Relaxed crystal structures

Cs2SrO2 (Ibam), relaxed in r2SCAN:
{"group": "Ibam", "cell": {"a": 6.713, "b": 11.697, "c": 6.863}, "sites": [["Sr", "4a", 0, 0, 0.25], ["Cs", "8j", 0.1037, 0.3425, 0], ["O", "8j", 0.1862, 0.0999, 0]]}

KSrSbO3 (P213), relaxed in r2SCAN:
{"group": "P2_13", "cell": {"a": 7.963}, "sites": [["K", "4a", 0.0923, 0.0923, 0.0923], ["Sr", "4a", 0.8449, 0.8449, 0.8449], ["Sb", "4a", 0.5055, 0.5055, 0.5055], ["O", "12b", 0.458, 0.2755, 0.5751]]}

Cs2Sr2BiAsO6 (P21), relaxed in r2SCAN:
{"group": "P2_1", "cell": {"a": 8.293, "b": 8.228, "c": 8.195, "beta": 89.67}, "sites": [["Cs", "2a", 0.1466, 0.116, 0.8482], ["Cs", "2a", 0.4055, 0.88, 0.3776], ["Sr", "2a", 0.8625, 0.8705, 0.6088], ["Sr", "2a", 0.6456, 0.1526, 0.1067], ["As", "2a", 0.4645, 0.4752, 0.2197], ["Bi", "2a", 0.0044, 0.5188, 0.7453], ["O", "2a", 0.4193, 0.277, 0.2897], ["O", "2a", 0.5402, 0.435, 0.0216], ["O", "2a", 0.2715, 0.5547, 0.1773], ["O", "2a", 0.068, 0.7499, 0.8153], ["O", "2a", 0.9369, 0.5808, 0.512], ["O", "2a", 0.2357, 0.4512, 0.6809]]}

Cs2Sr2SbAsO6 (P21), relaxed in r2SCAN:
{"group": "P2_1", "cell": {"a": 8.249, "b": 8.23, "c": 8.216, "beta": 89.79}, "sites": [["Cs", "2a", 0.1353, 0.117, 0.8572], ["Cs", "2a", 0.3963, 0.8796, 0.376], ["Sr", "2a", 0.8579, 0.867, 0.6098], ["Sr", "2a", 0.6431, 0.1515, 0.1048], ["As", "2a", 0.4696, 0.4764, 0.2211], ["Sb", "2a", 0.0151, 0.5236, 0.7342], ["O", "2a", 0.4247, 0.2784, 0.2921], ["O", "2a", 0.5428, 0.4349, 0.0228], ["O", "2a", 0.2743, 0.5536, 0.1793], ["O", "2a", 0.0691, 0.7418, 0.8069], ["O", "2a", 0.9439, 0.5786, 0.5155], ["O", "2a", 0.2342, 0.4542, 0.6788]]}

CsSrBiO3 (P213), relaxed in r2SCAN:
{"group": "P2_13", "cell": {"a": 8.346}, "sites": [["Cs", "4a", 0.1043, 0.1043, 0.1043], ["Sr", "4a", 0.8553, 0.8553, 0.8553], ["Bi", "4a", 0.4874, 0.4874, 0.4874], ["O", "12b", 0.4281, 0.2587, 0.5575]]}

CsSrSbO3 (P213), relaxed in r2SCAN:
{"group": "P2_13", "cell": {"a": 8.323}, "sites": [["Cs", "4a", 0.1106, 0.1106, 0.1106], ["Sr", "4a", 0.8565, 0.8565, 0.8565], ["Sb", "4a", 0.4803, 0.4803, 0.4803], ["O", "12b", 0.4275, 0.2641, 0.5517]]}

CsSrSbO3 (P3), relaxed in r2SCAN:
{"group": "P3", "cell": {"a": 6.293, "c": 7.797}, "sites": [["Cs", "1a", 0, 0, 0], ["Cs", "1b", "1/3", "2/3", 0.3237], ["Sr", "1a", 0, 0, 0.4977], ["Sr", "1c", "2/3", "1/3", 0.5917], ["Sb", "1b", "1/3", "2/3", 0.7923], ["Sb", "1c", "2/3", "1/3", 0.1838], ["O", "3d", 0.0726, 0.3786, 0.6772], ["O", "3d", 0.3665, 0.1969, 0.3161]]}

RbSrAsO3 (P213), relaxed in PBEsol:
{"group": "P2_13", "cell": {"a": 7.909}, "sites": [["Rb", "4a", 0.1129, 0.1129, 0.1129], ["Sr", "4a", 0.8499, 0.8499, 0.8499], ["As", "4a", 0.4902, 0.4902, 0.4902], ["O", "12b", 0.4498, 0.2812, 0.5639]]}

Cs4BaSr3Sb3AsO12 (R3), relaxed in r2SCAN:
{"group": "R3", "cell": {"a": 11.907, "c": 14.234}, "sites": [["Cs", "3a", 0, 0, 0.118], ["Cs", "9b", 0.1025, 0.6891, 0.2908], ["Ba", "3a", 0, 0, 0.859], ["Sr", "9b", 0.2584, 0.0264, 0.3844], ["As", "3a", 0, 0, 0.4748], ["Sb", "9b", 0.5167, 0.5224, 0.5045], ["O", "9b", 0.0135, 0.8743, 0.4194], ["O", "9b", 0.4561, 0.5589, 0.6213], ["O", "9b", 0.5289, 0.6628, 0.4269], ["O", "9b", 0.6991, 0.6016, 0.5376]]}

Cs4BaSr3Sb3AsO12 (P3), relaxed in r2SCAN:
{"group": "P3", "cell": {"a": 6.295, "c": 15.473}, "sites": [["Cs", "1a", 0, 0, 0], ["Cs", "1b", "1/3", "2/3", 0.1584], ["Sr", "1a", 0, 0, 0.249], ["Sr", "1c", "2/3", "1/3", 0.2964], ["Sb", "1b", "1/3", "2/3", 0.3967], ["Sb", "1c", "2/3", "1/3", 0.0911], ["O", "3d", 0.0726, 0.3783, 0.3389], ["O", "3d", 0.3669, 0.1974, 0.1576], ["Cs", "1a", 0, 0, 0.5014], ["Cs", "1b", "1/3", "2/3", 0.665], ["Sr", "1a", 0, 0, 0.7512], ["Ba", "1c", "2/3", "1/3", 0.8128], ["As", "1b", "1/3", "2/3", 0.8944], ["Sb", "1c", "2/3", "1/3", 0.5959], ["O", "3d", 0.1238, 0.385, 0.8438], ["O", "3d", 0.3655, 0.1908, 0.6618]]}

Cs2Sr2SbAsO6 (P3), relaxed in r2SCAN:
{"group": "P3", "cell": {"a": 6.21, "c": 7.847}, "sites": [["Cs", "1a", 0, 0, 0], ["Cs", "1b", "1/3", "2/3", 0.3132], ["Sr", "1a", 0, 0, 0.4924], ["Sr", "1c", "2/3", "1/3", 0.5927], ["Sb", "1b", "1/3", "2/3", 0.7882], ["As", "1c", "2/3", "1/3", 0.2051], ["O", "3d", 0.0741, 0.3732, 0.6731], ["O", "3d", 0.38, 0.2005, 0.3148]]}

Cs2Sr2SbAsO6 (P-3), relaxed in r2SCAN:
{"group": "P-3", "cell": {"a": 6.218, "c": 15.462}, "sites": [["Cs", "1a", 0, 0, 0], ["Cs", "1b", 0, 0, 0.5], ["Cs", "2d", "1/3", "2/3", 0.158], ["Sr", "2c", 0, 0, 0.2508], ["Sr", "2d", "2/3", "1/3", 0.3035], ["Sb", "2d", "1/3", "2/3", 0.4022], ["As", "2d", "2/3", "1/3", 0.1069], ["O", "6g", 0.0753, 0.3735, 0.3434], ["O", "6g", 0.3803, 0.2012, 0.1623]]}
